Relaxed structures from a DFT study of Ga on As's site at the Ga core of the 30° Shockley partial in GaAs (F-43m)

They can include metastable forms and reference structures, such as a clean host or a free molecule. Learned potentials proposed many of the starting structures, and made any amorphous part.

The defect in the dipole's cell (As287Ga289, charge +1, net moment 1 μB), relaxed in r2SCAN:
576
Lattice="21.4436 -19.6645 0.9696 20.3312 19.6645 -0.8532 0 0 16.0337" pbc="T T T"
As 12.492 9.405 -0.365
Ga 14.823 10.226 -0.254
Ga 28.72 10.226 -0.279
As 17.197 6.132 -0.187
Ga 26.451 6.944 -0.185
As 19.488 9.395 -0.172
As 26.424 9.392 -0.203
Ga 21.804 10.207 -0.16
As 14.843 12.696 -0.245
Ga 17.176 13.504 -0.163
Ga 24.114 13.477 -0.156
As 21.912 2.85 -0.061
Ga 17.263 3.681 -0.115
Ga 24.213 3.672 -0.076
As 24.149 6.123 -0.141
Ga 19.516 6.942 -0.15
As 21.804 12.662 -0.135
As 24.136 15.931 -0.088
As 17.231 15.965 -0.096
Ga 19.566 16.786 -0.051
As 12.973 -0.457 0.142
Ga 15.219 0.413 0.056
Ga 22.03 0.399 0.059
Ga 12.989 -2.917 0.287
Ga 26.855 -2.868 0.254
As 29.29 -6.944 0.404
As 31.639 -3.595 0.41
Ga 10.729 -6.303 0.47
Ga 31.617 -6.08 0.495
As 10.758 -3.895 0.474
As 8.392 -7.006 0.596
Ga 6.1 -2.903 0.714
Ga 33.994 -2.789 0.809
As 6.139 -0.429 0.853
Ga 3.902 0.442 0.952
As 41.165 -0.412 1.052
Ga 38.855 0.422 1.081
As 34.13 -0.343 1.236
As 4.221 2.883 1.195
Ga 6.582 3.685 1.262
As 6.636 6.142 1.366
Ga 34.473 3.784 1.522
As 34.521 6.216 1.549
Ga 8.981 6.926 1.555
Ga 11.326 10.249 1.613
As 11.429 2.807 1.681
As 32.183 3.005 1.714
As 13.689 6.129 1.718
Ga 29.896 7.019 1.709
As 29.887 9.452 1.711
As 9.583 -0.623 1.761
Ga 13.745 3.673 1.797
As 27.616 6.143 1.814
Ga 16.016 6.948 1.797
As 15.997 9.408 1.764
As 22.961 9.389 1.842
Ga 18.322 10.22 1.823
Ga 25.269 10.203 1.811
As 18.333 12.678 1.845
As 25.262 12.653 1.831
As 18.437 2.855 1.915
As 25.375 2.856 1.937
Ga 20.748 3.67 1.932
Ga 27.664 3.69 1.893
As 20.681 6.123 1.865
Ga 22.992 6.936 1.864
Ga 20.654 13.492 1.874
As 20.701 15.949 1.946
Ga 23.019 16.777 1.94
As 30.026 -0.409 2.018
As 16.285 -0.415 2.117
As 23.211 -0.423 2.071
Ga 11.767 0.394 2.075
Ga 18.585 0.408 2.078
Ga 25.502 0.404 2.054
As 18.718 -16.786 2.193
Ga 21.037 -15.958 2.16
As 21.103 -13.503 2.244
As 21.043 -3.686 2.195
Ga 16.412 -2.867 2.218
Ga 23.355 -2.873 2.202
Ga 16.498 -12.658 2.312
Ga 23.424 -12.686 2.256
As 16.502 -10.211 2.335
As 23.447 -10.229 2.288
Ga 18.812 -9.4 2.29
Ga 25.772 -9.419 2.332
As 25.764 -6.962 2.309
As 18.789 -6.95 2.274
Ga 21.101 -6.138 2.259
As 14.119 -3.702 2.306
As 28.047 -3.686 2.297
Ga 30.363 -2.828 2.334
Ga 14.157 -6.154 2.352
Ga 28.088 -6.144 2.381
Ga 9.556 -3.011 2.405
Ga 32.162 0.651 2.383
As 30.448 -10.262 2.482
Ga 11.875 -9.433 2.473
As 11.862 -6.992 2.497
As 32.79 -6.938 2.53
Ga 7.234 -6.203 2.616
Ga 35.13 -6.145 2.724
As 7.251 -3.759 2.664
Ga 7.494 0.413 2.739
As 35.184 -3.683 2.792
Ga 37.54 -2.884 2.898
As 2.813 -0.422 2.95
Ga 0.522 0.423 2.993
As 37.775 -0.429 3.101
Ga 35.501 0.385 3.187
As 7.796 2.825 3.254
As 35.614 2.867 3.456
Ga 10.17 3.584 3.606
As 10.163 6.069 3.591
Ga 33.374 7.007 3.574
As 12.493 9.402 3.643
Ga 31.078 3.852 3.73
As 31.05 6.266 3.705
Ga 12.492 6.927 3.696
Ga 28.734 10.226 3.738
As 14.929 2.852 3.846
As 17.19 6.124 3.818
Ga 26.462 6.952 3.824
As 19.487 9.396 3.831
As 26.43 9.402 3.808
Ga 14.825 10.217 3.757
Ga 21.804 10.212 3.845
As 14.846 12.68 3.77
Ga 24.127 13.489 3.849
As 28.84 2.863 3.877
Ga 17.254 3.67 3.895
Ga 24.22 3.672 3.936
As 24.159 6.125 3.87
Ga 19.51 6.94 3.857
As 21.813 12.669 3.868
Ga 17.177 13.488 3.855
As 17.234 15.945 3.933
As 24.177 15.948 3.913
Ga 28.911 0.385 4.044
As 21.92 2.853 3.95
Ga 19.562 16.775 3.967
As 19.775 -0.417 4.079
As 26.631 -0.425 4.093
Ga 15.061 0.409 4.089
Ga 22.07 0.403 4.072
As 22.178 -16.783 4.157
Ga 17.575 -15.954 4.218
Ga 24.51 -15.954 4.173
As 17.58 -3.688 4.22
As 24.531 -3.694 4.229
Ga 19.882 -2.868 4.191
As 12.735 -0.436 4.197
As 17.64 -13.498 4.294
As 24.582 -13.499 4.263
Ga 19.951 -12.679 4.258
Ga 26.915 -12.688 4.328
As 19.965 -10.224 4.289
As 26.949 -10.227 4.35
Ga 22.282 -9.41 4.288
As 15.329 -6.959 4.341
As 22.265 -6.956 4.272
Ga 17.633 -6.138 4.28
Ga 24.585 -6.148 4.298
Ga 12.941 -2.885 4.299
Ga 26.847 -2.871 4.268
As 13.048 -10.228 4.446
Ga 15.35 -9.405 4.352
As 29.296 -6.939 4.409
As 31.654 -3.589 4.402
Ga 29.283 -9.413 4.459
Ga 10.67 -6.14 4.489
Ga 31.625 -6.075 4.497
As 10.637 -3.661 4.498
As 8.383 -6.991 4.61
Ga 6.166 -2.903 4.713
Ga 34.038 -2.853 4.807
As 6.41 -0.439 4.805
Ga 4.083 0.417 4.915
Ga 32.254 0.65 4.876
As 41.156 -0.425 5.098
As 34.385 -0.436 5.215
Ga 38.876 0.421 5.151
As 4.246 2.872 5.19
Ga 6.595 3.674 5.253
As 6.645 6.135 5.361
Ga 34.514 3.763 5.484
As 34.537 6.2 5.548
Ga 8.985 6.924 5.555
Ga 11.326 10.248 5.619
As 11.385 2.783 5.711
As 32.238 2.967 5.67
As 13.677 6.109 5.73
Ga 29.909 6.993 5.742
As 29.893 9.433 5.732
Ga 13.723 3.646 5.814
As 27.62 6.138 5.824
Ga 16.009 6.929 5.805
As 15.999 9.386 5.769
As 22.956 9.39 5.849
Ga 18.323 10.205 5.832
Ga 25.264 10.201 5.819
As 25.252 12.65 5.845
As 18.439 2.858 5.921
As 25.386 2.853 5.948
Ga 20.748 3.673 5.938
Ga 27.678 3.684 5.863
As 20.679 6.125 5.871
Ga 22.99 6.938 5.867
As 18.343 12.661 5.852
Ga 20.662 13.485 5.88
As 20.717 15.941 5.948
Ga 23.033 16.779 5.935
As 30.264 -0.352 6.002
As 16.305 -0.421 6.065
As 23.219 -0.42 6.105
Ga 18.597 0.409 6.051
Ga 25.518 0.401 6.097
As 18.717 -16.783 6.203
Ga 21.034 -15.952 6.173
As 21.044 -3.685 6.21
Ga 16.412 -2.872 6.212
Ga 23.355 -2.872 6.215
As 21.102 -13.497 6.254
Ga 16.508 -12.66 6.316
Ga 23.423 -12.676 6.266
As 16.506 -10.212 6.347
As 23.45 -10.221 6.295
Ga 18.815 -9.4 6.3
Ga 25.777 -9.409 6.342
As 25.775 -6.95 6.316
As 18.789 -6.949 6.288
Ga 14.161 -6.16 6.347
Ga 21.101 -6.137 6.271
As 14.12 -3.708 6.285
As 28.078 -3.665 6.297
Ga 30.403 -2.793 6.329
Ga 11.626 0.383 6.27
Ga 11.875 -9.44 6.45
As 11.864 -7 6.44
Ga 28.103 -6.128 6.385
As 30.449 -10.264 6.487
As 32.788 -6.939 6.538
Ga 7.223 -6.21 6.635
Ga 9.521 -3.008 6.622
Ga 35.133 -6.165 6.741
As 7.221 -3.771 6.71
As 35.187 -3.705 6.818
Ga 37.535 -2.885 6.919
As 2.879 -0.419 6.895
Ga 7.345 0.432 6.939
Ga 0.597 0.424 6.957
As 9.513 -0.615 7.25
As 37.732 -0.423 7.154
Ga 35.456 0.459 7.233
As 7.755 2.85 7.282
As 35.61 2.907 7.475
Ga 10.146 3.599 7.628
As 10.152 6.077 7.602
Ga 33.378 6.994 7.574
As 12.492 9.398 7.648
Ga 31.107 3.693 7.724
As 31.087 6.155 7.713
Ga 12.486 6.925 7.704
Ga 28.72 10.225 7.739
As 17.194 6.133 7.83
Ga 26.452 6.941 7.827
As 19.485 9.396 7.845
As 26.423 9.391 7.813
Ga 14.831 10.193 7.762
As 14.863 12.649 7.768
As 14.948 2.851 7.853
As 28.83 2.88 7.884
Ga 17.26 3.682 7.902
Ga 24.217 3.672 7.937
As 24.149 6.123 7.875
Ga 19.513 6.943 7.866
Ga 21.801 10.209 7.856
As 21.801 12.663 7.883
Ga 17.189 13.477 7.858
Ga 24.111 13.479 7.861
As 17.258 15.934 7.931
As 24.133 15.933 7.93
Ga 29.078 0.445 8.005
As 21.915 2.852 7.957
Ga 19.589 16.773 7.972
As 19.733 -0.415 8.091
As 26.762 -0.412 8.09
Ga 15.214 0.413 8.072
Ga 22.036 0.4 8.081
As 22.194 -16.782 8.156
Ga 17.591 -15.953 8.235
Ga 24.523 -15.955 8.171
As 17.564 -3.684 8.23
As 24.548 -3.683 8.234
Ga 19.869 -2.866 8.199
As 12.969 -0.457 8.158
As 17.644 -13.497 8.305
As 24.587 -13.5 8.262
Ga 19.955 -12.677 8.269
Ga 26.922 -12.698 8.33
As 19.971 -10.222 8.298
Ga 22.287 -9.407 8.298
As 22.274 -6.952 8.28
Ga 17.621 -6.137 8.29
Ga 24.595 -6.139 8.304
Ga 12.987 -2.917 8.303
Ga 26.869 -2.865 8.266
As 26.95 -10.234 8.355
Ga 15.339 -9.409 8.36
As 15.313 -6.958 8.352
As 29.293 -6.944 8.417
As 31.64 -3.594 8.416
As 13.03 -10.221 8.452
Ga 29.283 -9.419 8.465
Ga 10.726 -6.302 8.487
Ga 31.621 -6.082 8.507
As 10.755 -3.894 8.491
As 8.39 -7.007 8.614
Ga 6.097 -2.9 8.731
Ga 34.017 -2.873 8.819
As 6.137 -0.427 8.871
Ga 3.898 0.442 8.972
As 41.257 -0.429 9.082
Ga 38.983 0.417 9.112
As 34.27 -0.422 9.205
As 4.217 2.884 9.211
Ga 6.58 3.683 9.278
As 6.634 6.139 9.382
Ga 34.524 3.751 9.535
As 34.538 6.193 9.561
Ga 8.979 6.92 9.571
Ga 11.323 10.236 9.627
As 11.426 2.807 9.697
As 13.688 6.128 9.736
Ga 29.907 6.996 9.704
As 29.891 9.434 9.719
As 9.579 -0.621 9.776
As 32.238 2.961 9.776
Ga 13.742 3.672 9.814
As 27.62 6.14 9.824
Ga 16.015 6.944 9.819
As 15.998 9.4 9.791
Ga 18.323 10.213 9.846
Ga 25.266 10.204 9.824
As 25.26 12.655 9.848
As 18.433 2.857 9.931
As 25.382 2.854 9.947
Ga 20.744 3.673 9.945
Ga 27.67 3.688 9.889
As 20.677 6.125 9.881
Ga 22.988 6.939 9.877
As 22.958 9.391 9.858
As 18.336 12.67 9.873
Ga 20.656 13.487 9.898
As 20.706 15.943 9.976
Ga 23.023 16.774 9.964
As 16.28 -0.415 10.132
As 23.237 -0.419 10.084
As 30.161 -0.405 10.116
Ga 11.764 0.394 10.091
Ga 18.578 0.409 10.092
Ga 25.542 0.403 10.059
As 18.739 -16.789 10.212
Ga 21.051 -15.954 10.181
As 21.048 -3.683 10.211
Ga 16.41 -2.867 10.234
Ga 23.361 -2.871 10.216
As 21.109 -13.5 10.262
Ga 16.51 -12.664 10.326
Ga 23.43 -12.683 10.273
As 23.45 -10.227 10.304
Ga 18.815 -9.402 10.305
Ga 25.775 -9.417 10.348
As 18.792 -6.95 10.29
As 25.768 -6.958 10.324
Ga 21.104 -6.136 10.275
As 14.117 -3.703 10.322
As 28.058 -3.682 10.308
As 16.505 -10.216 10.351
Ga 14.156 -6.156 10.367
Ga 28.094 -6.144 10.394
Ga 9.554 -3.009 10.421
Ga 30.387 -2.859 10.37
Ga 32.366 0.588 10.377
As 30.444 -10.269 10.498
Ga 11.874 -9.436 10.484
As 11.86 -6.995 10.511
As 32.787 -6.953 10.544
Ga 7.231 -6.2 10.631
Ga 35.14 -6.205 10.726
As 7.248 -3.756 10.681
As 35.202 -3.761 10.792
Ga 7.491 0.414 10.758
Ga 37.548 -2.917 10.911
As 2.829 -0.425 10.983
Ga 0.545 0.42 11.039
As 37.872 -0.461 11.101
Ga 35.637 0.367 11.116
As 7.795 2.826 11.272
As 35.644 2.85 11.49
Ga 10.17 3.583 11.623
As 10.162 6.068 11.609
Ga 33.38 7 11.578
Ga 31.056 3.852 11.732
As 31.053 6.264 11.714
Ga 12.491 6.925 11.714
As 12.491 9.401 11.661
Ga 28.733 10.227 11.74
As 17.189 6.125 11.841
Ga 26.458 6.953 11.831
As 26.429 9.402 11.819
Ga 14.823 10.215 11.784
As 14.842 12.681 11.799
As 14.928 2.853 11.863
As 28.823 2.88 11.897
Ga 17.253 3.671 11.914
Ga 24.216 3.674 11.942
As 24.156 6.126 11.88
Ga 19.51 6.94 11.876
As 19.487 9.395 11.854
Ga 21.804 10.211 11.865
As 21.814 12.668 11.891
Ga 17.174 13.49 11.878
Ga 24.127 13.487 11.868
As 24.179 15.946 11.936
As 21.917 2.853 11.96
As 17.225 15.948 11.966
Ga 19.556 16.774 11.992
As 19.771 -0.417 12.086
As 26.658 -0.424 12.11
Ga 15.058 0.409 12.105
Ga 22.065 0.403 12.071
Ga 28.934 0.418 12.072
As 22.184 -16.783 12.181
Ga 17.605 -15.955 12.246
Ga 24.513 -15.955 12.194
As 17.579 -3.689 12.235
As 24.538 -3.689 12.244
Ga 19.881 -2.869 12.205
As 12.733 -0.436 12.213
As 17.646 -13.497 12.315
As 24.581 -13.501 12.282
Ga 19.959 -12.678 12.278
Ga 26.913 -12.694 12.346
As 19.968 -10.223 12.307
Ga 22.285 -9.408 12.305
As 22.268 -6.953 12.288
Ga 17.633 -6.14 12.295
Ga 24.59 -6.145 12.314
Ga 12.94 -2.884 12.315
Ga 26.859 -2.875 12.282
As 26.942 -10.234 12.367
Ga 15.35 -9.408 12.366
As 15.328 -6.961 12.356
As 29.279 -6.959 12.426
As 31.625 -3.645 12.42
As 13.048 -10.233 12.455
Ga 29.275 -9.429 12.476
Ga 10.669 -6.139 12.503
Ga 31.607 -6.119 12.516
As 10.636 -3.661 12.513
As 8.382 -6.991 12.62
Ga 6.167 -2.903 12.733
Ga 33.987 -2.861 12.706
As 6.414 -0.439 12.829
Ga 4.088 0.415 12.946
Ga 34.276 -0.448 13.001
As 41.142 -0.425 13.132
Ga 38.853 0.417 13.2
As 4.248 2.871 13.212
Ga 32.186 0.725 13.3
Ga 6.597 3.674 13.273
As 6.645 6.135 13.38
Ga 34.521 3.777 13.517
As 34.532 6.214 13.561
Ga 8.986 6.924 13.574
Ga 11.326 10.247 13.639
As 11.387 2.784 13.729
As 32.192 3.08 13.732
As 13.677 6.111 13.749
Ga 29.896 7.012 13.745
As 29.888 9.447 13.736
Ga 13.724 3.648 13.832
As 27.611 6.149 13.835
Ga 16.008 6.934 13.828
As 15.996 9.395 13.797
Ga 25.266 10.199 13.834
As 18.44 2.856 13.936
Ga 27.652 3.7 13.888
As 20.681 6.123 13.887
Ga 22.991 6.936 13.883
As 22.958 9.388 13.866
Ga 18.322 10.21 13.853
As 25.255 12.648 13.862
As 18.338 12.667 13.876
Ga 20.659 13.487 13.9
As 25.368 2.856 13.957
Ga 20.749 3.672 13.952
As 20.712 15.943 13.972
Ga 23.03 16.779 13.956
As 16.305 -0.421 14.079
As 23.197 -0.424 14.103
As 30.168 -0.374 14.097
Ga 18.597 0.408 14.063
Ga 25.484 0.405 14.089
As 18.725 -16.785 14.235
Ga 21.04 -15.952 14.198
As 21.042 -3.686 14.225
Ga 16.413 -2.872 14.227
Ga 23.353 -2.874 14.228
As 21.103 -13.497 14.275
Ga 16.508 -12.655 14.333
Ga 23.424 -12.676 14.285
As 23.449 -10.221 14.314
Ga 18.815 -9.4 14.317
As 25.772 -6.952 14.335
As 18.788 -6.949 14.304
Ga 21.101 -6.139 14.287
As 14.12 -3.708 14.3
As 28.073 -3.668 14.32
Ga 11.628 0.383 14.288
As 16.504 -10.208 14.363
Ga 25.776 -9.411 14.36
Ga 14.161 -6.159 14.362
Ga 28.1 -6.134 14.406
Ga 30.409 -2.829 14.363
As 30.448 -10.265 14.506
Ga 11.874 -9.438 14.46
As 11.864 -6.999 14.452
As 32.782 -6.94 14.559
Ga 7.226 -6.213 14.649
Ga 9.523 -3.009 14.639
Ga 35.112 -6.119 14.749
As 7.225 -3.774 14.727
As 35.137 -3.636 14.809
Ga 37.488 -2.849 14.926
As 2.865 -0.418 14.92
Ga 0.576 0.421 14.989
Ga 7.351 0.433 14.959
As 37.545 -0.377 15.128
Ga 35.18 0.545 15.199
As 9.518 -0.616 15.269
As 7.759 2.852 15.3
As 35.589 2.946 15.521
Ga 10.149 3.601 15.646
As 10.155 6.08 15.621
Ga 33.369 7.009 15.595
As 31.056 6.223 15.73
Ga 12.489 6.931 15.723
Ga 31.041 3.788 15.777
As 14.951 2.851 15.87
As 28.791 2.896 15.9
Ga 28.935 0.453 16.038
As 19.729 -0.416 16.105
As 26.662 -0.418 16.094
As 22.195 -16.785 16.18
Ga 24.524 -15.955 16.192
As 17.563 -3.683 16.246
Ga 19.868 -2.867 16.215
Ga 17.581 -15.941 16.252
As 17.637 -13.488 16.324
As 24.587 -13.501 16.281
Ga 19.951 -12.675 16.287
Ga 26.921 -12.698 16.348
As 19.968 -10.221 16.316
Ga 22.285 -9.408 16.316
As 22.27 -6.954 16.297
Ga 17.621 -6.136 16.307
Ga 24.589 -6.144 16.323
As 24.537 -3.689 16.251
As 26.949 -10.234 16.374
Ga 15.338 -9.404 16.378
As 15.313 -6.954 16.368
As 13.027 -10.209 16.466
Ga 29.281 -9.419 16.484
